Relaxed point defects in ScSiTe3 (P-31m)

Each is one defect in a periodic cell, named by the atoms that it adds and removes. Nearby atoms may have rearranged, and its site needn't be the most stable one. Unless it was free, the lattice is the bulk crystal's, which may come from another functional.

One interstitial Te atom (Sc10Si10Te31, charge +1, atomic moments summing to 0.6 μB), loosely relaxed in r2SCAN+rVV10:
51
Lattice="-3.5116 -6.0822 7.1618 -10.5347 6.0822 0 -10.5347 -6.0822 -7.1618" pbc="T T T"
Si -10.753 -6.144 -6.115
Te -11.814 -3.982 -5.428
Te -18.892 -0.171 -5.411
Te -15.342 -2.116 -5.308
Te -13.031 -10.194 -2.078
Te -16.512 -8.204 -2.002
Te -12.936 -6.086 -1.983
Te -20.044 -6.114 -1.87
Te -16.368 -4.012 -1.907
Te -9.322 -4.046 -1.868
Te -12.832 -2.078 -1.9
Te -19.865 -2.168 -1.786
Te -16.422 -0.026 -1.777
Te -9.48 -0.026 -1.833
Te -5.871 -2.107 -1.687
Te -12.782 2.119 -1.723
Si -17.617 -6.079 -1.224
Si -10.556 -6.128 -1.178
Si -13.993 0.005 -1.112
Si -7.094 -0.004 -1.083
Sc -14.165 -8.191 -0.306
Sc -21.365 -4.126 -0.207
Sc -14.029 -4.081 -0.083
Sc -3.613 1.987 -0.056
Sc -7.091 3.981 -0.062
Sc -17.502 -2.061 0.016
Sc -10.549 -2.063 -0.004
Sc -7.077 -4.118 0.085
Sc -3.562 -2.057 0.102
Sc -10.517 1.997 0.09
Si -17.484 -6.29 1.043
Si -10.604 -6.114 1.107
Si -13.975 0.018 1.165
Si -7.068 -0.025 1.2
Te -15.052 -6.247 1.673
Te -12.127 -8.044 1.778
Te -11.778 -4.025 1.835
Te -15.141 -2.079 1.845
Te -8.214 -6.235 1.89
Te -4.772 -4.066 1.9
Te -8.279 -2.126 1.912
Te -11.587 -0.045 1.901
Te -4.652 0.01 1.888
Te -8.222 2.088 1.924
Te -11.822 3.942 1.939
Te -17.754 -4.094 2.192
Te -20.446 -3.854 2.428
Te -9.417 -4.04 5.235
Te -6.087 -6.166 5.258
Te -12.909 -2.162 5.28
Si -14.204 -0.107 5.926

One interstitial Te atom (Sc10Si10Te31, charge -1, atomic moments summing to 0.6 μB), loosely relaxed in r2SCAN+rVV10:
51
Lattice="-3.5116 -6.0822 7.1618 -10.5347 6.0822 0 -10.5347 -6.0822 -7.1618" pbc="T T T"
Si -10.532 -5.989 -5.857
Te -18.412 -0.252 -5.788
Te -11.951 -3.873 -5.544
Te -15.275 -2.169 -5.456
Te -9.321 -5.125 -3.499
Te -16.371 -8.156 -2.003
Te -19.946 -6.123 -1.999
Te -12.855 -10.086 -1.861
Te -12.971 -6.036 -1.907
Te -16.325 -3.995 -1.914
Te -19.8 -2.246 -1.822
Te -5.812 -2.182 -1.792
Te -12.86 -2.058 -1.781
Te -16.481 -0.003 -1.796
Te -9.519 0.02 -1.766
Te -12.86 2.08 -1.82
Si -10.493 -6.125 -1.359
Si -17.562 -6.085 -1.251
Te -9.299 -3.646 -1.079
Si -7.074 -0.096 -1.14
Si -14.071 0.022 -1.059
Sc -14.083 -8.084 -0.111
Sc -21.03 -4.101 -0.079
Sc -14.074 -4.079 0.008
Sc -17.549 -2.099 0.014
Sc -3.498 -2.019 0.041
Sc -10.539 2.077 0.051
Sc -6.882 -4.1 0.214
Sc -10.761 -1.805 0.279
Si -17.592 -6.143 1.039
Si -10.54 -6.122 0.983
Si -14.078 0.007 1.236
Si -7.032 -0.034 1.151
Te -11.769 -8.204 1.751
Te -15.199 -6.103 1.812
Te -18.751 -4.07 1.849
Te -4.607 0.041 1.795
Te -8.184 2.096 1.799
Te -8.163 -6.21 1.851
Te -11.812 -4.106 1.867
Te -15.258 -2.115 1.914
Te -11.723 4.033 1.915
Te -4.659 -3.958 2.01
Te -8.248 -2.071 1.966
Te -11.702 0.166 2.065
Te -9.36 -4.191 5.052
Te -5.882 -6.155 5.298
Te -12.924 -2.098 5.277
Si -14.031 0.006 6.139
Sc -7.083 -4.078 6.942
Sc -10.461 -2.252 6.852

Sc in place of one Si atom (Sc11Si9Te30, charge +1), loosely relaxed in r2SCAN+rVV10:
50
Lattice="-3.5116 -6.0822 7.1618 -10.5347 6.0822 0 -10.5347 -6.0822 -7.1618" pbc="T T T"
Sc -17.539 -2.014 -7.04
Te -11.514 -4.416 -5.915
Te -15.115 -2.144 -5.278
Te -18.497 0.013 -5.279
Sc -10.425 -6.294 -3.981
Te -12.876 -6.017 -1.968
Te -12.815 -10.058 -1.939
Te -16.352 -8.175 -1.913
Te -16.336 -3.998 -1.92
Te -9.358 -4.039 -1.948
Te -12.826 -2.08 -1.895
Te -5.849 -2.057 -1.879
Te -16.417 0.02 -1.907
Te -9.459 0.062 -1.853
Te -12.814 2.11 -1.866
Te -19.978 -6.1 -1.837
Te -19.883 -2.055 -1.847
Si -17.547 -6.086 -1.175
Si -14.016 0.021 -1.158
Si -7.05 0.032 -1.14
Si -10.54 -6.053 -0.983
Sc -13.999 -8.079 -0.137
Sc -21.08 -4.117 0.03
Sc -6.981 -4.056 -0.035
Sc -14.053 -4.003 -0.022
Sc -17.474 -2.016 -0.036
Sc -10.549 -1.978 -0.028
Sc -3.529 -2.036 0.012
Sc -10.569 2.029 0.112
Si -17.521 -6.1 1.106
Si -14.036 -0.021 1.13
Si -7.04 0.002 1.147
Si -10.557 -6.088 1.291
Te -15.089 -6.128 1.779
Te -8.107 -6.09 1.836
Te -18.692 -3.965 1.784
Te -4.756 -4.038 1.837
Te -8.239 -2.112 1.825
Te -4.62 0.014 1.838
Te -11.777 -8.202 1.871
Te -11.755 -3.961 1.862
Te -15.246 -2.103 1.873
Te -11.649 -0.082 1.902
Te -8.23 2.069 1.929
Te -11.866 3.871 1.88
Te -5.993 -6.092 5.245
Te -9.45 -3.926 5.248
Te -12.994 -1.812 5.709
Si -3.723 -5.752 6.284
Sc -7.145 -4.069 7.037

Sc in place of one Si atom (Sc11Si9Te30, charge -1), loosely relaxed in r2SCAN+rVV10:
50
Lattice="-3.5116 -6.0822 7.1618 -10.5347 6.0822 0 -10.5347 -6.0822 -7.1618" pbc="T T T"
Te -11.824 -3.816 -5.37
Te -18.462 0.01 -5.371
Te -15.238 -2.062 -5.303
Sc -10.54 -6.095 -4.432
Te -12.902 -6.068 -1.969
Te -9.354 -4.036 -1.982
Te -19.882 -2.047 -1.968
Te -16.353 -8.185 -1.896
Te -19.981 -6.093 -1.897
Te -16.355 -4.007 -1.944
Te -5.813 -2.08 -1.883
Te -12.838 -2.05 -1.931
Te -16.421 0.026 -1.933
Te -9.421 0.013 -1.884
Te -12.821 2.117 -1.908
Te -12.929 -10.235 -1.628
Si -17.568 -6.101 -1.197
Si -14.017 0.045 -1.182
Si -7.009 0.012 -1.156
Si -10.538 -6.086 -1.114
Sc -6.988 -4.058 -0.065
Sc -14.052 -4.01 -0.082
Sc -17.514 -2.012 -0.097
Sc -10.554 -1.996 -0.076
Sc -14.044 -8.132 -0.03
Sc -21.088 -4.066 -0.028
Sc -3.511 -2.031 0.019
Sc -10.536 2.024 0.026
Sc -3.536 2.016 -0.006
Sc -7.023 4.028 -0.007
Si -17.55 -6.073 1.09
Si -14.04 -0.003 1.105
Si -7.025 -0.013 1.135
Si -10.539 -6.089 1.17
Te -8.105 -6.087 1.793
Te -15.122 -5.996 1.771
Te -4.788 -4.057 1.846
Te -11.742 -3.976 1.797
Te -18.693 -3.925 1.753
Te -15.249 -2.083 1.809
Te -8.247 -2.121 1.794
Te -11.736 -8.164 1.874
Te -11.647 -0.103 1.854
Te -4.635 -0.013 1.885
Te -8.221 2.055 1.885
Te -11.868 3.771 1.882
Te -9.332 -3.997 5.249
Te -5.775 -6.093 5.583
Te -12.93 -1.971 5.587
Si -14.057 -0.013 7.02

Sc in place of one Te atom (Sc11Si10Te29, charge +1), loosely relaxed in r2SCAN+rVV10:
50
Lattice="-3.5116 -6.0822 7.1618 -10.5347 6.0822 0 -10.5347 -6.0822 -7.1618" pbc="T T T"
Sc -13.942 -4.094 -7.044
Si -20.496 -0.162 -5.638
Te -11.597 -4.07 -5.308
Te -15.408 -1.992 -5.304
Sc -18.165 -1.221 -4.221
Te -12.891 -2.088 -1.95
Te -12.908 2.132 -1.962
Te -13.004 -6.075 -1.88
Te -20.032 -5.993 -1.939
Te -16.44 -3.958 -1.9
Te -9.336 -3.938 -1.939
Te -19.903 -1.994 -1.892
Te -16.55 0.048 -1.87
Te -9.412 0.034 -1.882
Te -12.888 -10.101 -1.831
Te -16.398 -8.162 -1.821
Te -5.792 -2.047 -1.81
Si -17.637 -6.07 -1.168
Si -10.61 -5.956 -1.176
Si -14.049 0.016 -1.244
Si -7.013 0.04 -1.123
Sc -21.126 -3.968 -0.125
Sc -10.58 -1.971 -0.066
Sc -10.624 2.068 -0.08
Sc -14.102 -8.136 0.047
Sc -14.085 -4.035 -0.04
Sc -7.081 -3.942 0.032
Sc -17.587 -2.02 0.037
Sc -3.467 -2.008 0.058
Si -10.542 -6.062 1.114
Si -17.642 -5.997 1.124
Si -14.139 0.028 1.056
Si -6.968 0.024 1.178
Te -8.265 2.194 1.742
Te -15.234 -6.028 1.834
Te -8.137 -6.046 1.841
Te -11.768 -3.974 1.801
Te -15.293 -2.072 1.842
Te -11.726 -0.008 1.767
Te -11.751 -8.156 1.851
Te -18.947 -3.984 1.856
Te -4.762 -3.984 1.861
Te -8.298 -2.004 1.884
Te -11.679 3.945 1.853
Te -4.592 0.003 1.959
Te -9.195 -4.065 5.247
Te -12.88 -2.094 5.221
Te -5.748 -6.067 5.539
Si -13.852 -0.056 6.378
Sc -10.517 -2.094 6.866

Sc in place of one Te atom (Sc11Si10Te29, charge +3), relaxed in r2SCAN+rVV10:
50
Lattice="-3.5116 -6.0822 7.1618 -10.5347 6.0822 0 -10.5347 -6.0822 -7.1618" pbc="T T T"
Si -9.998 -5.95 -5.891
Te -11.678 -4.033 -5.395
Te -15.412 -2.197 -5.305
Sc -7.053 -4.026 -3.542
Te -12.934 -10.034 -2.032
Te -19.847 -2.145 -1.977
Te -12.851 2.112 -1.959
Te -16.483 -8.208 -1.928
Te -20.109 -6.16 -1.884
Te -12.982 -6.11 -1.93
Te -16.438 -4.059 -1.908
Te -12.901 -2.128 -1.94
Te -9.496 -0.046 -1.949
Te -9.396 -4.06 -1.842
Te -5.802 -2.127 -1.817
Te -16.484 -0.031 -1.849
Si -10.603 -6.23 -1.193
Si -17.681 -6.127 -1.178
Si -13.975 0.014 -1.203
Si -7.118 -0.009 -1.202
Sc -21.224 -4.023 -0.275
Sc -14.212 -8.14 -0.111
Sc -14.105 -4.103 -0.055
Sc -10.54 2.037 -0.056
Sc -17.588 -2.106 -0.031
Sc -10.632 -1.973 -0.014
Sc -3.489 1.942 0.005
Sc -3.319 -2.043 0.077
Sc -7.042 -4.08 0.159
Si -17.633 -6.28 1.106
Si -10.505 -6.091 1.105
Si -7.014 -0.055 1.094
Si -14.099 -0.025 1.09
Te -18.946 -4.146 1.705
Te -11.83 -8.204 1.79
Te -15.24 -6.102 1.823
Te -11.778 -4.051 1.802
Te -4.688 -3.993 1.85
Te -15.294 -2.128 1.814
Te -8.305 -2.093 1.848
Te -4.616 -0.076 1.838
Te -11.693 0.004 1.824
Te -8.246 2.037 1.798
Te -11.484 4.095 1.806
Te -8.122 -6.195 1.87
Te -9.264 -4.139 5.139
Te -12.853 -2.099 5.248
Te -5.822 -6.12 5.359
Si -13.951 0.016 6.169
Sc -10.507 -2.305 6.937

Sc in place of one Te atom (Sc11Si10Te29, charge -1), loosely relaxed in r2SCAN+rVV10:
50
Lattice="-3.5116 -6.0822 7.1618 -10.5347 6.0822 0 -10.5347 -6.0822 -7.1618" pbc="T T T"
Sc -14 -4.106 -7.065
Si -20.366 -0.116 -5.764
Te -11.642 -4.031 -5.416
Te -15.544 -1.944 -5.23
Sc -17.909 0.064 -4.519
Te -12.927 -10.066 -1.952
Te -20.037 -6.085 -1.963
Te -9.286 -4.028 -2.007
Te -19.79 -2.02 -2.003
Te -12.992 -6.073 -1.897
Te -16.44 -4.014 -1.859
Te -12.882 -2.122 -1.927
Te -9.411 0.012 -1.906
Te -12.856 2.126 -1.911
Te -16.457 -8.176 -1.844
Te -5.763 -2.07 -1.842
Te -16.506 -0.023 -1.787
Si -10.564 -6.068 -1.253
Si -17.669 -6.09 -1.158
Si -14.007 0.011 -1.213
Si -7.014 -0.005 -1.129
Sc -21.158 -3.971 -0.258
Sc -10.54 -2.017 -0.108
Sc -14.151 -8.124 -0.029
Sc -14.101 -4.071 -0.034
Sc -7.031 -3.999 0.006
Sc -17.632 -2.053 0.033
Sc -10.561 2.06 -0.033
Sc -3.434 -2.021 0.072
Si -10.529 -6.102 1.045
Si -17.664 -6.078 1.138
Si -14.087 0 1.089
Si -7.023 0.006 1.163
Te -11.787 -8.183 1.765
Te -15.254 -6.052 1.84
Te -8.149 -6.079 1.845
Te -11.745 -4.023 1.768
Te -4.737 -3.993 1.843
Te -15.299 -2.097 1.816
Te -8.288 -2.079 1.826
Te -11.651 -0.056 1.761
Te -8.247 2.132 1.809
Te -11.615 4.027 1.822
Te -19.043 -4.086 1.868
Te -4.62 -0.016 1.917
Te -12.894 -2.096 5.185
Te -9.295 -4.017 5.325
Te -5.781 -6.058 5.514
Si -13.854 -0.02 6.293
Sc -10.658 -2.024 6.997

Sc in place of one Te atom (Sc11Si10Te29, charge +2, atomic moments summing to 0.6 μB), relaxed in r2SCAN+rVV10:
50
Lattice="-3.5116 -6.0822 7.1618 -10.5347 6.0822 0 -10.5347 -6.0822 -7.1618" pbc="T T T"
Si -10.003 -5.96 -5.881
Te -11.684 -4.039 -5.398
Te -15.403 -2.196 -5.313
Sc -7.06 -4.05 -3.559
Te -12.929 -10.034 -2.023
Te -19.841 -2.139 -1.967
Te -12.857 2.109 -1.951
Te -16.465 -8.21 -1.927
Te -20.106 -6.155 -1.869
Te -12.985 -6.108 -1.927
Te -16.435 -4.061 -1.905
Te -12.901 -2.133 -1.935
Te -16.489 -0.038 -1.858
Te -9.497 -0.039 -1.946
Te -9.407 -4.045 -1.846
Te -5.804 -2.134 -1.828
Si -10.599 -6.218 -1.187
Si -17.672 -6.13 -1.181
Si -13.986 0.006 -1.205
Si -7.114 -0.014 -1.209
Sc -21.204 -4.004 -0.259
Sc -14.194 -8.136 -0.101
Sc -14.104 -4.104 -0.052
Sc -10.551 2.033 -0.052
Sc -17.586 -2.105 -0.027
Sc -10.624 -1.989 -0.022
Sc -3.487 1.948 -0.003
Sc -7.055 -4.097 0.132
Sc -3.343 -2.045 0.062
Si -17.631 -6.267 1.107
Si -10.506 -6.097 1.116
Si -7.025 -0.054 1.089
Si -14.098 -0.026 1.089
Te -18.932 -4.133 1.721
Te -11.833 -8.208 1.796
Te -15.235 -6.108 1.828
Te -11.78 -4.047 1.796
Te -4.691 -3.992 1.838
Te -15.289 -2.129 1.815
Te -8.302 -2.094 1.843
Te -4.623 -0.073 1.827
Te -11.688 -0.008 1.821
Te -8.25 2.04 1.798
Te -11.502 4.092 1.803
Te -8.112 -6.195 1.864
Te -9.274 -4.124 5.147
Te -12.857 -2.097 5.255
Te -5.817 -6.12 5.357
Si -13.946 0.02 6.175
Sc -10.514 -2.289 6.947

Si in place of one Te atom (Sc10Si11Te29, charge +2), loosely relaxed in r2SCAN+rVV10:
50
Lattice="-3.5116 -6.0822 7.1618 -10.5347 6.0822 0 -10.5347 -6.0822 -7.1618" pbc="T T T"
Sc -14.024 -4.044 -7.138
Si -10.873 -6.093 -6.002
Te -15.235 -2.039 -5.254
Te -11.788 -3.924 -5.189
Te -19.826 -6.07 -1.934
Te -16.246 -3.979 -1.894
Te -9.298 -4.013 -1.88
Te -19.764 -2.048 -1.939
Te -16.404 0.037 -1.863
Te -16.263 -8.205 -1.83
Te -12.92 -6.144 -1.832
Te -12.791 -2.075 -1.822
Te -5.868 -2.088 -1.847
Te -9.435 0.053 -1.818
Te -12.806 2.115 -1.82
Te -12.881 -10.275 -1.614
Si -17.429 -6.069 -1.162
Si -10.504 -6.094 -1.14
Si -14.003 0.006 -1.106
Si -7.023 0.033 -1.128
Sc -20.811 -8.136 -0.059
Sc -20.793 -3.972 -0.091
Sc -13.974 -4.063 0.02
Sc -7.014 -4.051 0.025
Sc -10.487 -2.052 0.024
Sc -3.57 -2.056 0.041
Sc -17.431 -2.011 -0.007
Sc -14.025 -8.058 0.113
Sc -10.563 1.965 0.127
Si -22.719 -6.066 0.32
Si -10.509 -6.155 1.143
Si -17.489 -6.073 1.126
Si -14.015 -0.01 1.183
Si -6.992 0.061 1.158
Te -8.099 -6.109 1.816
Te -8.164 2.21 1.837
Te -11.669 -8.296 1.877
Te -15.107 -6.049 1.927
Te -11.686 -4.052 1.887
Te -18.709 -3.997 1.866
Te -4.716 -4.021 1.909
Te -15.19 -2.113 1.924
Te -8.189 -2.037 1.898
Te -4.588 0.023 1.882
Te -11.614 -0.061 1.951
Te -11.816 3.917 2
Te -6.275 -6.104 5.087
Te -9.33 -3.963 5.224
Te -12.894 -1.907 5.585
Si -14.585 -0.009 6.056

Si in place of one Te atom (Sc10Si11Te29, charge -2), relaxed in r2SCAN+rVV10:
50
Lattice="-3.5116 -6.0822 7.1618 -10.5347 6.0822 0 -10.5347 -6.0822 -7.1618" pbc="T T T"
Sc -17.59 -1.96 -7.118
Si -10.313 -6.094 -5.889
Si -18.611 -0.03 -5.619
Te -11.748 -4.039 -5.336
Te -15.233 -2.11 -5.282
Te -12.859 -10.078 -1.875
Te -16.351 -8.192 -1.852
Te -19.962 -6.092 -1.862
Te -16.354 -4.003 -1.872
Te -9.342 -4.018 -1.881
Te -19.872 -2.092 -1.884
Te -12.852 -2.083 -1.851
Te -16.473 -0.01 -1.879
Te -12.847 2.088 -1.865
Te -12.954 -6.099 -1.838
Te -5.839 -2.099 -1.826
Te -9.439 0.004 -1.829
Si -17.566 -6.1 -1.15
Si -10.536 -6.11 -1.137
Si -14.066 0.01 -1.148
Si -7.02 0.013 -1.125
Sc -14.054 -8.174 0.017
Sc -14.064 -4.067 0
Sc -7.026 -4.066 0.001
Sc -17.601 -2.053 -0.02
Sc -10.535 -2.041 -0.008
Sc -3.502 -2.011 0.014
Sc -3.533 2.01 0.005
Sc -10.534 2.068 0.029
Sc -21.123 -4.147 0.05
Si -17.571 -6.103 1.142
Si -14.058 -0.015 1.138
Si -10.565 -6.133 1.151
Si -7.056 0.012 1.165
Te -15.148 -6.089 1.839
Te -8.144 -6.104 1.847
Te -18.742 -3.994 1.845
Te -11.746 -4.014 1.837
Te -11.645 -0.021 1.848
Te -11.744 -8.222 1.907
Te -4.729 -4.014 1.861
Te -15.27 -2.093 1.863
Te -8.242 -2.109 1.868
Te -4.641 -0.009 1.878
Te -8.231 2.118 1.885
Te -11.753 4.012 1.851
Te -9.347 -4 5.288
Te -12.863 -2.11 5.299
Te -5.919 -6.089 5.377
Si -13.995 -0.012 6.148

Si in place of one Te atom (Sc10Si11Te29, charge +1, atomic moments summing to 0.5 μB), loosely relaxed in r2SCAN+rVV10:
50
Lattice="-3.5116 -6.0822 7.1618 -10.5347 6.0822 0 -10.5347 -6.0822 -7.1618" pbc="T T T"
Sc -14.095 -4.026 -7.158
Si -10.747 -6.1 -5.952
Te -11.836 -3.958 -5.256
Te -15.342 -2.019 -5.31
Te -19.753 -2.005 -1.952
Te -19.852 -6.049 -1.936
Te -16.271 -3.98 -1.884
Te -9.313 -3.99 -1.871
Te -16.429 0.03 -1.855
Te -16.285 -8.199 -1.835
Te -12.918 -6.146 -1.828
Te -12.819 -2.085 -1.826
Te -5.843 -2.086 -1.834
Te -9.445 -0.005 -1.834
Te -12.832 2.101 -1.836
Te -12.809 -10.307 -1.563
Si -17.463 -6.073 -1.165
Si -10.501 -6.078 -1.13
Si -14.025 0.004 -1.113
Si -7.033 0.023 -1.14
Sc -20.754 -3.925 -0.064
Sc -13.996 -4.081 0.019
Sc -7.017 -4.045 0.032
Sc -17.44 -2.005 0.004
Sc -10.517 -2.045 0.031
Sc -3.545 -2.036 0.037
Sc -10.544 1.996 0.05
Sc -14.028 -8.103 0.091
Si -22.552 -5.812 0.658
Si -17.516 -6.094 1.123
Si -7.017 0.053 1.147
Si -10.5 -6.133 1.157
Si -14.021 -0.012 1.173
Te -8.201 2.182 1.834
Te -11.663 -8.263 1.88
Te -15.123 -6.089 1.907
Te -8.089 -6.099 1.852
Te -18.678 -3.993 1.89
Te -11.71 -4.044 1.881
Te -4.701 -4.012 1.901
Te -15.202 -2.112 1.91
Te -8.203 -2.047 1.895
Te -11.618 -0.025 1.916
Te -4.615 0.024 1.877
Te -11.775 3.921 1.991
Te -6.112 -6.084 5.208
Te -9.357 -3.974 5.218
Te -12.925 -2.102 5.329
Si -14.344 -0.161 6.093
Sc -10.492 -2.005 7.034

Si in place of one Te atom (Sc10Si11Te29, charge -1, atomic moments summing to 0.4 μB), relaxed in r2SCAN+rVV10:
50
Lattice="-3.5116 -6.0822 7.1618 -10.5347 6.0822 0 -10.5347 -6.0822 -7.1618" pbc="T T T"
Sc -14.059 -4.07 -7.137
Si -10.399 -6.105 -5.85
Si -18.658 -0.019 -5.726
Te -11.757 -4.027 -5.298
Te -15.262 -2.089 -5.275
Te -12.871 -10.096 -1.878
Te -19.949 -6.094 -1.89
Te -16.352 -4.004 -1.876
Te -9.338 -4.004 -1.883
Te -19.855 -2.066 -1.892
Te -12.853 -2.086 -1.851
Te -16.47 -0.007 -1.872
Te -12.848 2.09 -1.862
Te -16.355 -8.191 -1.841
Te -12.955 -6.101 -1.837
Te -5.824 -2.101 -1.83
Te -9.435 0.004 -1.837
Si -17.559 -6.095 -1.147
Si -10.537 -6.091 -1.14
Si -14.06 0.006 -1.142
Si -7.021 -0.002 -1.125
Sc -14.047 -8.166 0.018
Sc -21.083 -4.094 -0.008
Sc -14.057 -4.066 0.005
Sc -7.032 -4.064 0.005
Sc -17.572 -2.042 -0.01
Sc -10.539 -2.034 -0.005
Sc -3.509 -2.026 0.027
Sc -10.538 2.047 0.027
Si -17.568 -6.097 1.141
Si -10.558 -6.119 1.148
Si -14.058 -0.015 1.144
Si -7.052 0.001 1.163
Te -15.149 -6.095 1.848
Te -11.745 -4.008 1.846
Te -11.737 -8.217 1.891
Te -8.139 -6.104 1.85
Te -18.759 -4.001 1.85
Te -4.731 -4.013 1.867
Te -15.265 -2.096 1.876
Te -8.244 -2.107 1.879
Te -11.647 -0.018 1.86
Te -4.641 -0.012 1.881
Te -8.232 2.108 1.873
Te -11.76 3.991 1.895
Te -9.323 -4.025 5.275
Te -12.877 -2.102 5.304
Te -5.894 -6.09 5.379
Si -14.005 -0.014 6.17
Sc -10.546 -2.018 7.156

Te in place of one Si atom (Sc10Si9Te31, charge +2), loosely relaxed in r2SCAN+rVV10:
50
Lattice="-3.5116 -6.0822 7.1618 -10.5347 6.0822 0 -10.5347 -6.0822 -7.1618" pbc="T T T"
Te -10.534 -6.096 -5.679
Te -11.961 -3.689 -5.203
Te -15.207 -2.058 -5.227
Te -18.242 0.006 -5.214
Te -16.349 -8.161 -1.866
Te -19.953 -6.074 -1.875
Te -12.936 -6.051 -1.87
Te -16.341 -3.978 -1.872
Te -9.327 -3.996 -1.879
Te -19.847 -2.053 -1.875
Te -5.852 -2.105 -1.859
Te -9.449 -0.018 -1.868
Te -12.849 -10.107 -1.754
Te -12.839 -2.071 -1.8
Te -16.439 0.014 -1.799
Te -12.845 2.081 -1.849
Si -17.545 -6.065 -1.167
Si -10.53 -6.064 -1.115
Si -14.035 0.011 -1.082
Si -7.041 -0.008 -1.143
Sc -14.038 -8.023 -0.013
Sc -7.06 -4.066 0.039
Sc -20.978 -3.999 -0.019
Sc -14.043 -4.032 0.021
Sc -10.523 -2.056 0.026
Sc -3.608 -2.079 -0.001
Sc -17.535 -2.012 0.012
Sc -10.54 1.919 0.015
Si -17.532 -6.056 1.123
Si -7.034 -0.007 1.142
Si -10.54 -6.078 1.173
Si -14.054 -0.026 1.202
Te -4.621 0.014 1.841
Te -8.21 2.1 1.846
Te -11.74 -8.176 1.877
Te -15.147 -6.07 1.899
Te -8.129 -6.1 1.893
Te -18.742 -3.998 1.907
Te -11.75 -3.993 1.894
Te -4.725 -4.017 1.931
Te -15.261 -2.103 1.929
Te -8.225 -2.085 1.908
Te -11.639 -0.023 1.932
Te -11.924 3.71 2.027
Te -9.339 -4.012 5.238
Te -5.909 -6.108 5.379
Te -12.864 -2.096 5.398
Si -14.052 -0.019 6.058
Sc -7.08 -4.048 7.108
Sc -10.473 -2.066 7.121

Te in place of one Si atom (Sc10Si9Te31, charge +1, atomic moments summing to 0.6 μB), relaxed in r2SCAN+rVV10:
50
Lattice="-3.5116 -6.0822 7.1618 -10.5347 6.0822 0 -10.5347 -6.0822 -7.1618" pbc="T T T"
Te -10.535 -6.098 -5.375
Te -12.012 -3.609 -5.264
Te -15.223 -2.043 -5.252
Te -18.183 -0.057 -5.265
Te -16.355 -8.152 -1.902
Te -19.946 -6.067 -1.9
Te -12.931 -6.065 -1.894
Te -16.335 -3.971 -1.898
Te -9.334 -3.998 -1.886
Te -19.86 -2.069 -1.891
Te -5.832 -2.102 -1.868
Te -9.442 -0.016 -1.871
Te -12.843 2.093 -1.875
Te -12.838 -2.059 -1.821
Te -16.436 0.027 -1.831
Te -12.872 -10.147 -1.686
Si -17.542 -6.061 -1.182
Si -7.03 -0.007 -1.15
Si -10.532 -6.077 -1.126
Si -14.034 0.026 -1.103
Sc -14.059 -8.032 -0.016
Sc -7.044 -4.055 0.01
Sc -20.984 -4.027 -0.003
Sc -14.038 -4.037 -0.011
Sc -3.587 -2.084 0.02
Sc -17.535 -2.009 -0.024
Sc -10.526 -2.041 0.008
Sc -10.549 1.938 0.02
Si -17.533 -6.045 1.109
Si -7.029 -0.004 1.137
Si -10.542 -6.098 1.162
Si -14.062 -0.026 1.181
Te -4.621 0.017 1.846
Te -8.21 2.096 1.84
Te -11.749 -8.186 1.881
Te -8.124 -6.098 1.86
Te -15.141 -6.027 1.873
Te -18.699 -3.955 1.871
Te -11.743 -4.001 1.869
Te -4.759 -4.038 1.92
Te -15.264 -2.112 1.895
Te -8.229 -2.087 1.882
Te -11.65 -0.054 1.916
Te -11.957 3.615 1.992
Te -9.337 -4.018 5.212
Te -5.86 -6.109 5.473
Te -12.889 -2.047 5.471
Si -14.049 -0.012 6.341
Sc -7.083 -4.027 7.112
Sc -10.466 -2.07 7.104
